Relaxed crystal structures

BeGeN2 (Pmc21), relaxed in r2SCAN:
{"group": "Pmc2_1", "cell": {"a": 2.98, "b": 5.1, "c": 9.669}, "sites": [["Ge", "2a", 0, -0.0009, 0], ["Ge", "2a", 0, 0.3463, 0.2492], ["Be", "2b", 0.5, 0.4991, -0.001], ["Be", "2b", 0.5, 0.8355, 0.2501], ["N", "2a", 0, -0.0046, 0.1929], ["N", "2a", 0, 0.3476, 0.4413], ["N", "2b", 0.5, 0.5182, 0.181], ["N", "2b", 0.5, 0.8244, 0.4338]]}
